Relaxed point defects in BiSbO4 (Pnna)

Each is one defect in a periodic cell, named by the atoms that it adds and removes. Nearby atoms may have rearranged, and its site needn't be the most stable one. Unless it was free, the lattice is the bulk crystal's, which may come from another functional.

O in place of one Bi atom (Bi15O65Sb16, charge -2, atomic moments summing to 0.8 μB), loosely relaxed in r2SCAN:
96
Lattice="11.2003 0 0 5.6002 0 -9.7818 0 11.7939 0" pbc="T T T"
O 10.391 9.513 -9.737
O 7.911 4.749 -9.351
O 13.51 4.765 -9.358
O 11.697 7.036 -9.395
O 6.082 7.053 -9.326
Bi 9.802 5.864 -8.654
Sb 7.716 2.931 -8.561
Sb 13.353 2.944 -8.569
Bi 15.378 5.913 -8.642
Sb 11.901 8.839 -8.612
Sb 6.267 8.865 -8.535
Bi 9.573 0.067 -8.431
Bi 15.697 11.783 -8.36
O 13.485 1.14 -7.85
O 7.842 1.18 -7.825
O 11.725 10.603 -7.811
O 6.136 10.568 -7.714
O 6.328 3.714 -7.37
O 11.933 3.696 -7.386
O 7.701 8.092 -7.353
O 13.326 8.088 -7.432
O 9.139 3.713 -7.339
O 14.738 3.699 -7.331
O 10.586 8.003 -7.325
O 4.897 8.06 -7.272
O 10.683 1.162 -6.909
O 8.981 10.567 -6.915
O 14.524 10.618 -6.924
O 5.014 1.137 -6.733
Bi 12.62 11.784 -6.285
Sb 9.197 8.828 -6.248
Sb 4.962 2.93 -6.119
Sb 10.528 2.968 -6.147
Bi 6.974 5.934 -6.061
Bi 12.593 5.917 -6.092
Sb 14.676 8.832 -6.133
O 5.099 4.784 -5.371
O 10.707 4.792 -5.374
O 3.251 7.041 -5.329
O 8.841 7.141 -5.293
O 11.981 2.26 -4.957
O 13.178 9.536 -4.994
O 6.347 2.312 -4.851
O 7.542 9.62 -4.907
O 10.382 9.551 -4.854
O 7.437 10.955 -4.891
O 3.581 2.29 -4.832
O 9.226 2.309 -4.819
O 4.731 9.522 -4.758
O 7.916 4.808 -4.47
O 13.489 4.771 -4.475
O 6.055 7.076 -4.458
O 11.675 7.06 -4.492
Bi 4.16 5.836 -3.756
Bi 9.805 5.922 -3.758
Bi 4.292 0.042 -3.668
Bi 9.738 0.093 -3.721
Sb 2.113 2.958 -3.686
Sb 7.717 2.986 -3.692
Sb 11.865 8.861 -3.691
Sb 6.119 8.809 -3.544
O 2.332 1.155 -2.914
O 7.929 1.193 -2.868
O 11.674 10.661 -2.934
O 6.012 10.58 -2.726
O 3.525 3.707 -2.454
O 6.336 3.735 -2.461
O 11.915 3.714 -2.503
O 2.043 8.123 -2.471
O 7.659 8.132 -2.525
O 10.456 8.109 -2.471
O 9.112 3.739 -2.441
O 4.811 8.013 -2.345
O 10.71 1.19 -2.088
O 3.281 10.639 -2.07
O 8.87 10.655 -2.101
O 5.152 1.166 -2.033
Bi 1.387 0.01 -1.358
Sb 4.936 2.965 -1.252
Sb 10.515 2.97 -1.257
Sb 9.076 8.87 -1.272
Bi 7.052 0.038 -1.243
Bi 7.015 5.88 -1.19
Sb 3.429 8.863 -1.205
Bi 1.389 5.913 -1.145
O 5.11 4.782 -0.487
O 10.706 4.779 -0.458
O 8.883 7.056 -0.488
O 3.23 7.057 -0.405
O 0.772 2.273 -0.092
O 6.404 2.275 -0.077
O 7.597 9.564 -0.122
O 3.595 2.286 -0.014
O 9.177 2.264 -0.016
O 10.405 9.526 -0.001
O 1.997 9.577 -0.048

O in place of one Bi atom (Bi15O65Sb16, charge -4, atomic moments summing to 0.8 μB), loosely relaxed in r2SCAN:
96
Lattice="11.2003 0 0 5.6002 0 -9.7818 0 11.7939 0" pbc="T T T"
O 14.781 2.264 -9.776
O 7.905 4.742 -9.358
O 6.098 7.047 -9.352
O 13.514 4.761 -9.334
O 11.691 7.028 -9.327
Sb 7.731 2.916 -8.58
Sb 13.348 2.937 -8.566
Bi 9.782 5.918 -8.65
Bi 15.425 5.866 -8.65
Sb 6.262 8.873 -8.562
Sb 11.844 8.854 -8.556
Bi 15.697 0.004 -8.373
Bi 9.49 11.78 -8.375
O 13.503 1.15 -7.795
O 7.843 1.209 -7.765
O 11.687 10.645 -7.795
O 6.132 10.578 -7.741
O 11.938 3.685 -7.372
O 14.755 3.708 -7.359
O 4.826 8.075 -7.354
O 10.422 8.088 -7.363
O 6.356 3.701 -7.348
O 9.15 3.713 -7.346
O 7.619 8.088 -7.315
O 13.239 8.11 -7.342
O 10.663 1.148 -6.911
O 14.522 10.643 -6.91
O 5.056 1.145 -6.719
O 8.936 10.639 -6.738
Bi 12.595 11.793 -6.218
Sb 10.515 2.948 -6.14
Sb 4.95 2.962 -6.14
Bi 7.004 5.904 -6.087
Bi 12.603 5.898 -6.071
Sb 9.038 8.844 -6.123
Sb 14.681 8.848 -6.128
O 5.106 4.79 -5.384
O 8.897 7.005 -5.374
O 10.713 4.754 -5.348
O 3.286 7.043 -5.332
O 11.983 2.27 -4.988
O 13.225 9.528 -4.961
O 3.557 2.321 -4.923
O 4.862 9.534 -4.859
O 10.456 9.487 -4.929
O 9.16 2.274 -4.829
O 7.085 11.774 -4.778
O 6.257 2.324 -4.733
O 7.747 9.457 -4.711
O 7.909 4.77 -4.476
O 13.509 4.77 -4.466
O 6.093 7.019 -4.47
O 11.693 7.023 -4.464
Bi 4.919 0.148 -4.084
Bi 9.275 11.724 -3.922
Sb 2.13 2.937 -3.699
Bi 4.202 5.875 -3.744
Bi 9.806 5.909 -3.747
Sb 11.863 8.854 -3.694
Sb 7.727 2.998 -3.627
Sb 6.266 8.799 -3.628
O 2.363 1.165 -3.003
O 11.615 10.627 -2.985
O 7.957 1.289 -2.668
O 6.033 10.517 -2.692
O 3.563 3.698 -2.477
O 11.95 3.717 -2.497
O 4.837 8.027 -2.459
O 2.016 8.077 -2.464
O 10.408 8.102 -2.49
O 6.356 3.773 -2.423
O 9.135 3.775 -2.438
O 7.614 8.035 -2.387
O 10.686 1.185 -2.169
O 5.214 1.173 -2.088
O 3.288 10.6 -2.145
O 8.784 10.636 -2.043
Bi 1.427 11.786 -1.535
Sb 4.942 2.944 -1.261
Sb 10.53 2.9 -1.294
Sb 3.46 8.894 -1.283
Bi 1.4 5.896 -1.179
Bi 7 5.896 -1.151
Sb 9.05 8.847 -1.244
Bi 6.975 11.789 -1.151
O 10.721 4.739 -0.48
O 3.28 7.051 -0.476
O 5.103 4.754 -0.442
O 8.897 7.034 -0.434
O 0.755 2.259 -0.053
O 6.391 2.264 -0.05
O 3.592 2.253 -0.035
O 2.055 9.533 -0.009
O 4.838 9.525 -0.011
O 7.62 9.533 -0.018
O 10.42 9.536 -0.037

O in place of one Sb atom (Bi16O65Sb15, charge +1, atomic moments summing to 1.7 μB), loosely relaxed in r2SCAN:
96
Lattice="11.2003 0 0 5.6002 0 -9.7818 0 11.7939 0" pbc="T T T"
O 14.761 2.221 -9.746
O 7.693 9.527 -9.723
O 13.277 9.554 -9.731
O 7.74 4.481 -9.326
O 13.53 4.735 -9.334
O 6.107 7.036 -9.325
O 11.715 7.001 -9.315
O 7.122 3.466 -8.659
Sb 13.315 2.93 -8.568
Bi 9.943 5.896 -8.627
Bi 15.412 5.881 -8.607
Sb 6.265 8.858 -8.539
Sb 11.864 8.861 -8.542
Bi 15.384 11.788 -8.508
Bi 9.655 0.188 -8.432
O 13.502 1.14 -7.754
O 6.178 3.991 -7.802
O 6.067 10.665 -7.79
O 11.644 10.651 -7.784
O 7.969 1.158 -7.657
O 11.922 3.682 -7.381
O 4.798 8.115 -7.385
O 10.399 8.078 -7.392
O 14.712 3.663 -7.302
O 7.584 8.125 -7.233
O 13.187 8.139 -7.24
O 9.18 3.822 -7.136
O 5.121 1.21 -6.955
O 10.744 1.178 -6.884
O 8.891 10.624 -6.864
O 14.496 10.647 -6.87
Bi 7.013 0.048 -6.2
Bi 12.579 11.74 -6.195
Sb 4.848 2.922 -6.078
Bi 7.126 5.955 -6.07
Sb 14.688 8.84 -6.094
Sb 9.091 8.851 -6.091
Sb 10.613 2.946 -6.045
Bi 12.664 5.91 -6.014
O 5.17 4.755 -5.49
O 10.781 4.763 -5.301
O 3.326 7.034 -5.298
O 8.956 7.035 -5.32
O 6.508 2.352 -5.14
O 12.082 2.217 -4.947
O 4.902 9.537 -4.91
O 10.527 9.564 -4.92
O 9.279 2.246 -4.777
O 7.734 9.537 -4.791
O 13.332 9.562 -4.789
O 3.648 2.223 -4.74
O 6.141 7.024 -4.486
O 13.588 4.723 -4.445
O 7.959 4.784 -4.432
O 11.74 7.033 -4.409
Bi 4.299 5.843 -3.773
Sb 7.742 2.962 -3.71
Bi 9.837 5.88 -3.703
Sb 6.292 8.818 -3.659
Sb 2.131 2.949 -3.605
Sb 11.885 8.849 -3.642
Bi 4.157 11.678 -3.617
Bi 9.787 11.753 -3.587
O 2.298 1.13 -2.865
O 7.888 1.145 -2.932
O 6.036 10.592 -2.861
O 11.677 10.63 -2.828
O 6.271 3.684 -2.581
O 11.848 3.704 -2.543
O 4.789 8.055 -2.503
O 10.419 8.103 -2.468
O 9.049 3.712 -2.385
O 7.599 8.084 -2.365
O 3.471 3.678 -2.326
O 1.985 8.069 -2.33
O 5.191 1.148 -2.18
O 10.694 1.141 -2.002
O 3.261 10.605 -1.976
O 8.855 10.625 -2.004
Bi 6.967 0.002 -1.315
Sb 4.96 2.9 -1.285
Sb 10.471 2.967 -1.257
Bi 1.411 0.043 -1.248
Bi 7.053 5.858 -1.169
Bi 1.336 5.993 -1.218
Sb 3.483 8.805 -1.193
Sb 9.066 8.834 -1.201
O 10.696 4.774 -0.475
O 5.13 4.695 -0.45
O 3.276 6.936 -0.408
O 8.896 7.022 -0.429
O 3.686 1.96 -0.093
O 0.704 2.217 -0.102
O 6.426 2.222 -0.106
O 4.886 9.516 -0.04
O 10.47 9.563 -0.018

O in place of one Sb atom (Bi16O65Sb15, charge +3), loosely relaxed in r2SCAN:
96
Lattice="11.2003 0 0 5.6002 0 -9.7818 0 11.7939 0" pbc="T T T"
O 15.95 9.593 -9.751
O 10.36 9.672 -9.74
O 6.219 2.177 -9.382
O 13.514 4.723 -9.39
O 5.982 7.084 -9.406
O 11.605 6.95 -9.318
O 7.895 5.023 -9.149
Bi 9.777 5.794 -8.741
O 7.048 2.799 -8.559
Sb 13.335 2.941 -8.569
Bi 15.345 5.954 -8.62
Sb 6.222 8.847 -8.576
Sb 11.797 8.847 -8.577
Bi 15.382 11.754 -8.518
Bi 9.803 0.138 -8.376
O 7.973 0.967 -7.804
O 13.543 1.163 -7.752
O 6.031 10.625 -7.755
O 11.608 10.737 -7.812
O 6.483 3.42 -7.565
O 14.833 3.638 -7.427
O 10.355 8.017 -7.413
O 4.765 8.113 -7.383
O 7.59 8.12 -7.327
O 13.139 8.166 -7.303
O 12.093 3.693 -7.237
O 9.456 4.346 -7.187
O 8.915 10.61 -6.951
O 5.112 1.133 -6.91
O 10.764 1.302 -6.936
O 14.431 10.653 -6.92
Bi 12.613 0.048 -6.167
Bi 7.012 11.751 -6.191
Sb 4.787 2.871 -6.06
Sb 10.61 3.111 -6.051
Bi 7.107 5.927 -6.134
Sb 9.066 8.827 -6.118
Sb 14.638 8.851 -6.117
Bi 12.608 5.901 -5.948
O 5.147 4.704 -5.489
O 8.896 7.035 -5.354
O 3.276 7.053 -5.295
O 9.104 2.352 -5.056
O 6.361 2.269 -5.006
O 10.919 4.719 -4.988
O 7.636 9.59 -4.953
O 4.837 9.561 -4.921
O 10.453 9.587 -4.909
O 13.25 9.618 -4.88
O 3.478 2.158 -4.85
O 11.917 2.195 -4.817
O 6.095 7.054 -4.576
O 13.598 4.7 -4.385
O 7.886 4.826 -4.439
O 11.665 7.088 -4.419
Sb 7.71 2.996 -3.755
Bi 4.299 5.866 -3.803
Bi 9.774 5.998 -3.665
Sb 6.275 8.825 -3.717
Sb 11.879 8.876 -3.652
Bi 4.182 11.722 -3.675
Bi 9.899 0.046 -3.565
Sb 2.101 2.914 -3.576
O 8.005 1.207 -2.961
O 6.088 10.624 -2.954
O 2.313 1.092 -2.88
O 11.706 10.661 -2.821
O 9.134 3.754 -2.529
O 4.868 8.117 -2.463
O 7.666 8.08 -2.519
O 6.361 3.674 -2.449
O 2.051 8.115 -2.444
O 10.445 8.154 -2.44
O 5.303 1.172 -2.307
O 3.524 3.562 -2.305
O 12.009 3.615 -2.255
O 8.885 10.644 -2.07
O 3.302 10.661 -2.008
O 10.759 1.185 -1.886
Bi 7.028 11.789 -1.4
Sb 4.986 2.788 -1.263
Sb 10.389 3.007 -1.281
Sb 9.034 8.841 -1.253
Sb 3.466 8.863 -1.259
Bi 6.974 5.829 -1.192
Bi 1.5 11.756 -1.228
Bi 1.431 5.899 -1.094
O 8.822 7.024 -0.477
O 3.339 7.08 -0.452
O 5.125 4.598 -0.389
O 10.749 4.686 -0.336
O 3.769 1.555 -0.146
O 9.106 2.208 -0.05
O 7.53 9.522 -0.081
O 1.983 9.559 -0.053
O 6.385 2.172 -0.003

O in place of one Sb atom (Bi16O65Sb15, charge -1, atomic moments summing to 1.8 μB), loosely relaxed in r2SCAN:
96
Lattice="11.2003 0 0 5.6002 0 -9.7818 0 11.7939 0" pbc="T T T"
O 16.018 9.583 -9.745
O 6.124 2.225 -9.47
O 13.5 4.751 -9.356
O 6.052 7.072 -9.383
O 7.896 4.871 -9.333
O 11.698 7.068 -9.343
O 6.846 2.984 -8.566
Sb 13.275 2.956 -8.561
Bi 9.711 5.602 -8.575
Bi 15.405 5.918 -8.637
Sb 6.28 8.838 -8.559
Sb 11.85 8.852 -8.564
Bi 9.723 0.199 -8.468
Bi 15.397 11.766 -8.501
O 7.911 0.985 -7.809
O 13.506 1.156 -7.769
O 11.691 10.677 -7.808
O 6.052 3.73 -7.702
O 6.051 10.614 -7.748
O 4.838 8.1 -7.357
O 11.923 3.715 -7.338
O 14.648 3.665 -7.292
O 7.657 8.107 -7.328
O 10.498 8.126 -7.294
O 13.256 8.131 -7.34
O 9.168 3.911 -7.127
O 5.107 1.141 -6.914
O 10.72 1.229 -6.899
O 8.942 10.625 -6.884
O 14.487 10.655 -6.894
Bi 7.061 11.781 -6.212
Bi 12.572 11.791 -6.208
Sb 4.833 2.902 -6.122
Sb 10.505 3.037 -6.073
Bi 7.15 5.862 -6.112
Sb 9.117 8.844 -6.116
Sb 14.671 8.836 -6.129
Bi 12.585 5.902 -6.003
O 5.153 4.727 -5.474
O 3.287 7.04 -5.312
O 8.937 7.027 -5.34
O 6.427 2.308 -5.064
O 10.851 4.737 -5.097
O 11.956 2.234 -4.892
O 4.846 9.528 -4.896
O 7.669 9.532 -4.914
O 13.253 9.593 -4.908
O 3.563 2.181 -4.843
O 9.188 2.215 -4.842
O 10.453 9.605 -4.831
O 6.134 7.016 -4.548
O 13.563 4.721 -4.441
O 7.936 4.781 -4.424
O 11.687 7.083 -4.425
Bi 4.284 5.858 -3.804
Sb 7.726 2.953 -3.713
Bi 9.809 5.956 -3.656
Sb 6.301 8.801 -3.708
Bi 4.2 11.716 -3.676
Sb 2.116 2.924 -3.639
Sb 11.897 8.879 -3.647
Bi 9.875 0.049 -3.541
O 2.319 1.097 -2.919
O 7.945 1.16 -2.893
O 6.096 10.602 -2.932
O 11.732 10.666 -2.807
O 6.346 3.658 -2.5
O 9.144 3.703 -2.491
O 4.885 8.081 -2.488
O 7.679 8.099 -2.466
O 2.089 8.16 -2.473
O 3.557 3.632 -2.447
O 10.47 8.156 -2.427
O 12.007 3.579 -2.312
O 5.239 1.143 -2.23
O 3.334 10.644 -2.001
O 8.893 10.649 -2.026
O 10.741 1.16 -1.856
Sb 4.958 2.862 -1.294
Bi 6.987 11.759 -1.333
Sb 10.433 2.997 -1.227
Sb 3.508 8.818 -1.225
Sb 9.075 8.851 -1.219
Bi 1.533 11.779 -1.238
Bi 1.484 5.913 -1.143
Bi 6.948 5.936 -1.12
O 10.693 4.766 -0.456
O 8.883 7.041 -0.452
O 3.327 7.051 -0.472
O 5.118 4.63 -0.435
O 3.642 1.888 -0.178
O 6.353 2.175 -0.028
O 9.079 2.246 -0.014
O 2.028 9.573 -0.037
O 4.847 9.602 -0.011
O 7.634 9.575 -0.03

O in place of one Sb atom (Bi16O65Sb15, charge -3), loosely relaxed in r2SCAN:
96
Lattice="11.2003 0 0 5.6002 0 -9.7818 0 11.7939 0" pbc="T T T"
O 14.642 2.224 -9.707
O 7.791 9.529 -9.595
O 13.388 9.567 -9.62
O 9.356 2.675 -9.483
O 8.031 3.219 -9.542
O 8.099 4.677 -9.43
O 13.565 4.738 -9.317
O 6.208 6.944 -9.273
O 11.836 7.047 -9.343
Bi 9.991 5.787 -8.625
Bi 15.387 0.114 -8.529
Sb 13.214 2.969 -8.531
Bi 15.584 5.671 -8.523
Sb 6.277 8.822 -8.537
Sb 11.868 8.868 -8.55
Bi 9.562 0.135 -8.422
O 6.009 10.644 -7.805
O 11.623 10.672 -7.814
O 7.852 1.094 -7.721
O 13.415 1.168 -7.749
O 11.726 3.779 -7.492
O 5.895 4.014 -7.488
O 10.318 8.113 -7.533
O 4.701 8.151 -7.501
O 7.506 8.123 -7.162
O 14.463 3.691 -7.133
O 13.095 8.194 -7.137
O 5.028 1.208 -6.899
O 10.646 1.241 -6.906
O 9.058 4.088 -6.931
O 14.45 10.7 -6.855
O 8.871 10.608 -6.843
Bi 6.929 0.063 -6.224
Bi 7.226 5.484 -6.22
Bi 12.5 11.775 -6.208
Sb 4.882 3.031 -6.131
Sb 10.456 3.053 -6.085
Sb 9.073 8.792 -6.129
Sb 14.686 8.884 -6.124
Bi 12.708 5.877 -5.972
O 9.051 6.967 -5.395
O 3.372 7.06 -5.321
O 5.2 4.749 -5.209
O 6.505 2.331 -5.113
O 12.084 2.298 -5.071
O 10.925 4.713 -5.092
O 10.615 9.492 -5.091
O 4.978 9.557 -5.01
O 9.259 2.175 -4.759
O 3.68 2.242 -4.75
O 7.842 9.502 -4.698
O 13.41 9.579 -4.725
O 7.989 4.716 -4.367
O 13.604 4.771 -4.376
O 6.206 7.006 -4.408
O 11.799 7.02 -4.371
Sb 2.13 2.946 -3.674
Sb 7.758 2.897 -3.674
Bi 9.847 5.937 -3.708
Bi 4.354 5.974 -3.693
Sb 6.294 8.806 -3.688
Sb 11.887 8.857 -3.683
Bi 9.61 11.643 -3.694
Bi 4.101 11.71 -3.573
O 11.578 10.661 -3.015
O 2.251 1.137 -2.872
O 7.777 1.084 -2.901
O 6.047 10.62 -2.905
O 6.316 3.628 -2.571
O 4.716 8.17 -2.58
O 10.3 8.195 -2.626
O 9.093 3.618 -2.357
O 11.944 3.577 -2.419
O 3.489 3.672 -2.365
O 10.586 1.101 -2.268
O 1.896 8.165 -2.259
O 7.516 8.168 -2.24
O 4.997 1.12 -1.964
O 3.237 10.617 -1.966
O 8.836 10.648 -1.927
Bi 1.178 0.02 -1.312
Sb 4.974 2.995 -1.307
Bi 6.886 11.721 -1.259
Sb 10.483 2.818 -1.219
Bi 1.45 5.86 -1.193
Bi 7.188 5.94 -1.158
Sb 3.47 8.833 -1.177
Sb 9.093 8.829 -1.176
O 5.247 4.812 -0.57
O 10.777 4.646 -0.453
O 3.35 6.987 -0.445
O 9.044 7.009 -0.447
O 10.625 9.534 -0.16
O 5.002 9.55 -0.154
O 0.365 1.719 -0.061
O 6.323 2.22 -0.063

O in place of one Sb atom (Bi16O65Sb15, charge -5), loosely relaxed in r2SCAN:
96
Lattice="11.2003 0 0 5.6002 0 -9.7818 0 11.7939 0" pbc="T T T"
O 14.688 2.246 -9.687
O 7.752 9.544 -9.684
O 13.354 9.527 -9.667
O 5.941 7.192 -9.569
O 8.122 4.467 -9.484
O 13.563 4.732 -9.316
O 11.794 7.019 -9.334
O 7.585 5.589 -8.587
Bi 9.869 5.683 -8.573
Bi 15.563 5.76 -8.601
Sb 11.845 8.837 -8.571
Sb 6.251 8.868 -8.587
Bi 15.434 0.138 -8.533
Bi 9.563 0.303 -8.547
Sb 13.232 2.953 -8.52
O 11.667 10.639 -7.837
O 6.043 10.67 -7.816
O 7.873 1.143 -7.684
O 13.462 1.163 -7.721
O 11.755 3.757 -7.456
O 10.317 8.105 -7.518
O 4.696 8.162 -7.516
O 5.921 3.929 -7.401
O 7.478 8.114 -7.237
O 13.103 8.156 -7.176
O 14.478 3.686 -7.135
O 5.052 1.163 -6.855
O 10.672 1.258 -6.935
O 9.075 4.035 -6.929
O 14.461 10.673 -6.878
O 8.865 10.595 -6.839
Bi 7.017 0.023 -6.213
Bi 7.164 5.417 -6.224
Sb 9.049 8.789 -6.159
Bi 12.509 11.728 -6.242
Sb 4.871 2.983 -6.096
Sb 10.472 3.028 -6.056
Sb 14.673 8.859 -6.142
Bi 12.68 5.866 -5.989
O 9.032 6.963 -5.416
O 3.358 7.031 -5.346
O 5.148 4.673 -5.125
O 10.913 4.702 -5.076
O 6.483 2.282 -5.023
O 12.059 2.277 -5.021
O 4.958 9.51 -5.017
O 10.577 9.483 -5.043
O 3.625 2.175 -4.802
O 9.25 2.152 -4.759
O 13.376 9.568 -4.777
O 7.803 9.457 -4.74
O 13.576 4.755 -4.393
O 6.166 6.958 -4.405
O 11.778 7.02 -4.391
O 7.996 4.672 -4.334
Sb 2.151 2.932 -3.669
Bi 4.299 5.942 -3.674
Bi 9.811 5.937 -3.714
Sb 6.297 8.753 -3.704
Sb 11.889 8.848 -3.677
Bi 9.704 11.65 -3.669
Bi 4.149 11.677 -3.651
Sb 7.763 2.869 -3.621
O 6.075 10.572 -2.955
O 2.293 1.108 -2.92
O 7.893 1.057 -2.859
O 11.632 10.635 -2.944
O 4.747 8.157 -2.58
O 10.341 8.165 -2.574
O 3.585 3.647 -2.467
O 12.01 3.546 -2.371
O 6.385 3.576 -2.434
O 9.169 3.599 -2.362
O 1.962 8.142 -2.339
O 7.555 8.109 -2.292
O 5.196 1.094 -2.201
O 10.658 1.091 -2.213
O 3.296 10.619 -2.003
O 8.827 10.595 -1.992
Bi 1.309 0.101 -1.275
Sb 4.93 2.846 -1.259
Bi 6.903 11.673 -1.299
Sb 10.535 2.827 -1.185
Sb 3.486 8.834 -1.208
Sb 9.089 8.805 -1.18
Bi 1.525 5.865 -1.097
Bi 7.065 5.88 -1.133
O 5.2 4.654 -0.486
O 3.416 6.999 -0.503
O 10.798 4.663 -0.442
O 8.952 6.978 -0.446
O 5 9.543 -0.171
O 3.624 2.028 -0.144
O 10.526 9.657 -0.117
O 0.42 1.759 -0.003
O 6.376 2.142 -0.029

O in place of one Sb atom (Bi16O65Sb15, charge +2, atomic moments summing to 0.8 μB), loosely relaxed in r2SCAN:
96
Lattice="11.2003 0 0 5.6002 0 -9.7818 0 11.7939 0" pbc="T T T"
O 11.919 2.189 -9.773
O 10.429 9.564 -9.77
O 15.986 9.595 -9.76
O 6.113 2.115 -9.367
O 13.516 4.714 -9.397
O 6.004 7.078 -9.392
O 11.639 6.924 -9.281
O 7.931 5.002 -9.166
Bi 9.78 5.812 -8.726
Sb 13.319 2.925 -8.58
Bi 15.359 5.937 -8.617
Sb 6.242 8.85 -8.576
Sb 11.831 8.824 -8.562
Bi 9.832 0.141 -8.476
O 6.976 2.735 -8.52
Bi 15.396 11.756 -8.506
O 7.904 0.966 -7.808
O 13.51 1.13 -7.789
O 6.048 10.62 -7.745
O 11.639 10.622 -7.748
O 6.405 3.453 -7.55
O 14.815 3.617 -7.438
O 10.363 7.995 -7.396
O 4.794 8.109 -7.376
O 7.611 8.123 -7.334
O 13.187 8.117 -7.315
O 12.087 3.688 -7.245
O 9.467 4.342 -7.197
O 5.09 1.107 -6.872
O 10.736 1.287 -6.93
O 14.451 10.639 -6.916
O 8.902 10.673 -6.927
Bi 12.594 11.792 -6.19
Sb 4.802 2.871 -6.081
Sb 10.608 3.082 -6.062
Bi 7.114 5.934 -6.132
Sb 14.656 8.842 -6.121
Sb 9.067 8.863 -6.132
Bi 6.98 11.741 -6.142
Bi 12.596 5.902 -5.972
O 5.143 4.708 -5.504
O 3.276 7.046 -5.31
O 8.895 7.06 -5.349
O 9.082 2.337 -5.075
O 6.331 2.259 -4.958
O 10.9 4.718 -5.012
O 3.473 2.167 -4.873
O 4.837 9.565 -4.905
O 7.637 9.587 -4.94
O 10.452 9.594 -4.9
O 13.253 9.601 -4.889
O 11.896 2.203 -4.792
O 6.102 7.055 -4.574
O 13.575 4.712 -4.422
O 7.893 4.82 -4.444
O 11.669 7.086 -4.425
Sb 7.726 2.99 -3.759
Bi 4.287 5.857 -3.819
Bi 9.777 5.993 -3.675
Sb 6.279 8.824 -3.709
Sb 11.887 8.87 -3.653
Bi 4.182 11.741 -3.661
Bi 9.896 0.042 -3.57
Sb 2.104 2.926 -3.601
O 7.975 1.194 -2.964
O 2.33 1.112 -2.871
O 6.09 10.63 -2.934
O 11.714 10.662 -2.835
O 9.179 3.719 -2.55
O 4.866 8.097 -2.484
O 7.669 8.095 -2.5
O 3.578 3.641 -2.432
O 6.396 3.686 -2.446
O 2.063 8.123 -2.443
O 10.454 8.156 -2.441
O 5.222 1.149 -2.176
O 12.047 3.592 -2.225
O 8.892 10.648 -2.064
O 3.323 10.667 -1.992
O 10.753 1.168 -1.887
Bi 7.037 0.001 -1.378
Sb 4.975 2.881 -1.293
Sb 10.416 2.991 -1.254
Sb 3.491 8.854 -1.255
Bi 6.996 5.858 -1.183
Sb 9.053 8.846 -1.243
Bi 1.489 11.761 -1.237
Bi 1.439 5.882 -1.085
O 8.846 7.029 -0.466
O 3.347 7.07 -0.46
O 5.127 4.669 -0.424
O 10.743 4.699 -0.354
O 3.627 1.937 -0.14
O 9.056 2.195 -0.093
O 7.582 9.524 -0.054
O 2.014 9.559 -0.045

O in place of one Sb atom (Bi16O65Sb15, charge -2, atomic moments summing to 0.9 μB), loosely relaxed in r2SCAN:
96
Lattice="11.2003 0 0 5.6002 0 -9.7818 0 11.7939 0" pbc="T T T"
O 16.016 9.576 -9.737
O 6.076 2.186 -9.467
O 13.501 4.737 -9.37
O 6.045 7.081 -9.397
O 7.87 4.916 -9.257
O 11.71 7.04 -9.327
Bi 9.739 0.251 -8.551
Sb 13.246 2.948 -8.562
O 6.847 2.951 -8.557
Bi 9.733 5.624 -8.569
Bi 15.399 5.918 -8.637
Sb 6.288 8.842 -8.561
Sb 11.858 8.839 -8.561
Bi 15.402 11.77 -8.492
O 7.881 0.976 -7.867
O 13.502 1.155 -7.76
O 11.723 10.642 -7.797
O 6.032 3.716 -7.686
O 6.053 10.608 -7.734
O 11.883 3.74 -7.363
O 4.845 8.101 -7.358
O 14.628 3.664 -7.296
O 7.665 8.097 -7.336
O 10.509 8.11 -7.281
O 13.273 8.116 -7.349
O 9.124 3.954 -7.07
O 5.101 1.125 -6.893
O 10.705 1.253 -6.904
O 8.95 10.624 -6.89
O 14.493 10.658 -6.883
Bi 7.103 0.001 -6.224
Bi 12.548 11.779 -6.211
Sb 4.84 2.905 -6.136
Sb 10.483 3.048 -6.07
Bi 7.188 5.816 -6.121
Sb 14.676 8.835 -6.132
Sb 9.113 8.856 -6.118
Bi 12.569 5.929 -6.01
O 5.158 4.734 -5.49
O 3.282 7.04 -5.321
O 8.948 7.032 -5.335
O 6.432 2.326 -5.058
O 10.852 4.742 -5.08
O 3.565 2.189 -4.861
O 11.956 2.256 -4.905
O 4.842 9.513 -4.888
O 7.667 9.522 -4.91
O 13.251 9.587 -4.912
O 9.187 2.22 -4.819
O 10.453 9.608 -4.817
O 6.143 7.007 -4.56
O 13.56 4.735 -4.475
O 7.924 4.79 -4.378
O 11.691 7.095 -4.412
Bi 4.287 5.852 -3.815
Sb 2.12 2.942 -3.663
Sb 7.72 2.948 -3.685
Sb 6.303 8.784 -3.712
Bi 4.215 11.716 -3.701
Bi 9.811 5.964 -3.643
Sb 11.903 8.895 -3.629
Bi 9.901 0.039 -3.525
O 2.321 1.099 -2.97
O 7.964 1.154 -2.872
O 6.098 10.586 -2.931
O 11.756 10.675 -2.781
O 6.344 3.639 -2.456
O 3.576 3.672 -2.517
O 9.152 3.701 -2.473
O 4.886 8.068 -2.488
O 7.683 8.088 -2.466
O 2.099 8.158 -2.466
O 10.475 8.159 -2.419
O 5.262 1.15 -2.275
O 12.018 3.572 -2.307
O 8.893 10.642 -2.024
O 3.361 10.651 -2.004
O 10.763 1.156 -1.841
Sb 4.887 2.84 -1.28
Bi 6.976 11.753 -1.337
Bi 1.604 0.078 -1.216
Sb 10.442 2.991 -1.208
Sb 3.514 8.824 -1.222
Sb 9.076 8.844 -1.213
Bi 1.498 5.897 -1.122
Bi 6.936 5.908 -1.132
O 10.698 4.774 -0.46
O 8.879 7.026 -0.459
O 5.097 4.633 -0.441
O 3.34 7.057 -0.45
O 3.538 1.915 -0.283
O 6.302 2.156 -0.001
O 9.052 2.237 -0.022
O 2.04 9.581 -0.034
O 4.877 9.569 -0.024
O 7.641 9.558 -0.03
